Relaxed surfaces of NbMo6Se8 (P1)

Miller indices refer to the conventional cell with roughly a = 6.8 Å, b = 6.8 Å, c = 6.6 Å, alpha = 89.6°, beta = 92.8°, gamma = 95.5°. A slab's termination, or an adsorbate's site, needn't be the most stable one. Unless it was free, the lattice is the bulk crystal's, which may come from another functional.

A (100) slab (24 Mo, 4 Nb and 32 Se atoms), relaxed in RPBE with the first 42 atoms held:
60
Lattice="6.9651 0 0 0.1761 13.6378 0 0 0 26.8445" pbc="T T F"
Se 4.55 1.09 6.099
Se 4.638 7.909 6.099
Se 1.097 0.081 6.642
Se 1.185 6.9 6.642
Mo 2.369 2.259 7.01
Mo 2.457 9.078 7.01
Se 3.818 4.417 7.112
Se 3.906 11.236 7.112
Nb 5.837 6.103 7.502
Nb 5.925 12.922 7.502
Se 0.222 3.547 7.773
Se 0.31 10.366 7.773
Mo 3.188 0.016 8.19
Mo 3.276 6.835 8.19
Mo 4.695 2.272 8.436
Mo 4.783 9.091 8.436
Mo 0.914 1.268 9.048
Mo 1.002 8.087 9.048
Mo 2.414 3.548 9.291
Mo 2.502 10.366 9.291
Se 5.441 0.155 9.851
Se 5.529 6.974 9.851
Se 1.888 6.024 10.253
Se 1.976 12.843 10.253
Mo 3.2 1.361 10.523
Mo 3.288 8.18 10.523
Se 4.543 3.542 10.679
Se 4.631 10.361 10.679
Se 1.013 2.617 11.248
Se 1.101 9.436 11.248
Se 3.871 0.745 13.097
Se 3.959 7.564 13.097
Se 0.454 6.533 13.657
Se 0.542 13.352 13.657
Mo 1.609 1.933 13.896
Mo 1.697 8.752 13.896
Se 3.066 4.083 14.122
Se 3.154 10.902 14.122
Nb 5.108 5.735 14.482
Nb 5.196 12.554 14.482
Se 6.438 3.222 14.752
Se 6.526 10.041 14.752
Mo 2.541 6.488 15.16
Mo 2.629 13.307 15.16
Mo 3.958 1.957 15.401
Mo 4.047 8.776 15.401
Mo 0.176 0.955 16.014
Mo 0.264 7.774 16.014
Mo 1.653 3.217 16.258
Mo 1.741 10.036 16.258
Se 4.778 6.655 16.819
Se 4.866 13.474 16.819
Se 1.145 5.699 17.248
Se 1.233 12.518 17.248
Mo 2.441 1.041 17.427
Mo 2.529 7.86 17.427
Se 3.787 3.186 17.67
Se 3.875 10.005 17.67
Se 0.349 2.237 18.232
Se 0.437 9.056 18.232

A (100) slab with C added as an adsorbate (1 C, 24 Mo, 4 Nb and 32 Se atoms, net moment 0.8 μB), relaxed in RPBE with the first 40 atoms held:
61
Lattice="6.9651 0 0 0.1761 13.6378 0 0 0 26.8445" pbc="T T F"
Se 0.349 2.242 6.112
Se 0.437 9.061 6.112
Se 3.788 3.193 6.674
Se 3.876 10.012 6.674
Mo 2.442 1.048 6.915
Mo 2.53 7.867 6.915
Se 1.146 5.705 7.093
Se 1.235 12.524 7.093
Se 4.779 6.659 7.525
Se 4.867 13.478 7.525
Mo 1.653 3.222 8.086
Mo 1.741 10.041 8.086
Mo 0.176 0.959 8.329
Mo 0.264 7.778 8.329
Mo 3.96 1.963 8.943
Mo 4.048 8.782 8.943
Mo 2.542 6.502 9.178
Mo 2.63 13.32 9.178
Se 6.438 3.222 9.592
Se 6.526 10.041 9.592
Nb 5.108 5.735 9.862
Nb 5.196 12.554 9.862
Se 3.066 4.083 10.223
Se 3.154 10.902 10.223
Mo 1.609 1.933 10.448
Mo 1.697 8.752 10.448
Se 0.454 6.533 10.688
Se 0.542 13.352 10.688
Se 3.871 0.745 11.248
Se 3.959 7.564 11.248
Se 1.013 2.617 13.097
Se 1.101 9.436 13.097
Se 4.543 3.542 13.665
Se 4.631 10.361 13.665
Mo 3.2 1.361 13.822
Mo 3.288 8.18 13.822
Se 1.888 6.024 14.092
Se 1.976 12.843 14.092
Se 5.441 0.155 14.494
Se 5.529 6.974 14.494
Mo 2.398 3.544 15.057
Mo 2.511 10.385 15.054
Mo 0.829 1.257 15.23
Mo 1.013 8.106 15.3
Mo 4.664 2.274 15.914
Mo 4.786 9.092 15.91
Mo 3.118 0.012 16.158
Mo 3.266 6.828 16.158
Se 0.173 3.555 16.528
Se 0.331 10.417 16.582
Nb 5.801 6.084 16.837
C 1.228 0.14 17.043
Nb 6.336 13.243 17.01
Se 3.958 11.257 17.19
Mo 2.258 2.163 17.336
Se 3.753 4.391 17.256
Mo 2.457 9.105 17.325
Se 1.161 6.913 17.692
Se 4.623 7.89 18.242
Se 4.403 1.072 18.26
Se 0.629 0.642 18.92

A (100) slab with O added as an adsorbate (24 Mo, 4 Nb, 1 O and 32 Se atoms, net moment 0.9 μB), relaxed in RPBE with the first 40 atoms held:
61
Lattice="6.9651 0 0 0.1761 13.6378 0 0 0 26.8445" pbc="T T F"
Se 0.349 2.242 6.112
Se 0.437 9.061 6.112
Se 3.788 3.193 6.674
Se 3.876 10.012 6.674
Mo 2.442 1.048 6.915
Mo 2.53 7.867 6.915
Se 1.146 5.705 7.093
Se 1.235 12.524 7.093
Se 4.779 6.659 7.525
Se 4.867 13.478 7.525
Mo 1.653 3.222 8.086
Mo 1.741 10.041 8.086
Mo 0.176 0.959 8.329
Mo 0.264 7.778 8.329
Mo 3.96 1.963 8.943
Mo 4.048 8.782 8.943
Mo 2.542 6.502 9.178
Mo 2.63 13.32 9.178
Se 6.438 3.222 9.592
Se 6.526 10.041 9.592
Nb 5.108 5.735 9.862
Nb 5.196 12.554 9.862
Se 3.066 4.083 10.223
Se 3.154 10.902 10.223
Mo 1.609 1.933 10.448
Mo 1.697 8.752 10.448
Se 0.454 6.533 10.688
Se 0.542 13.352 10.688
Se 3.871 0.745 11.248
Se 3.959 7.564 11.248
Se 1.013 2.617 13.097
Se 1.101 9.436 13.097
Se 4.543 3.542 13.665
Se 4.631 10.361 13.665
Mo 3.2 1.361 13.822
Mo 3.288 8.18 13.822
Se 1.888 6.024 14.092
Se 1.976 12.843 14.092
Se 5.441 0.155 14.494
Se 5.529 6.974 14.494
Mo 2.401 3.578 15.032
Mo 2.498 10.374 15.035
Mo 0.953 1.265 15.309
Mo 1.003 8.072 15.29
Mo 4.642 2.338 15.876
Mo 4.782 9.082 15.903
Mo 3.256 0.045 16.131
Mo 3.275 6.829 16.144
Se 0.33 10.332 16.535
Se 0.202 3.548 16.565
Nb 5.818 6.069 16.83
Se 3.785 11.209 17.162
Mo 2.37 2.273 17.319
Se 3.788 4.439 17.265
Mo 2.438 9.049 17.335
Se 1.171 0.042 17.678
Se 1.169 6.87 17.685
Nb 5.97 12.552 17.707
Se 4.57 1.149 18.198
Se 4.641 7.891 18.234
O 5.971 12.001 19.322
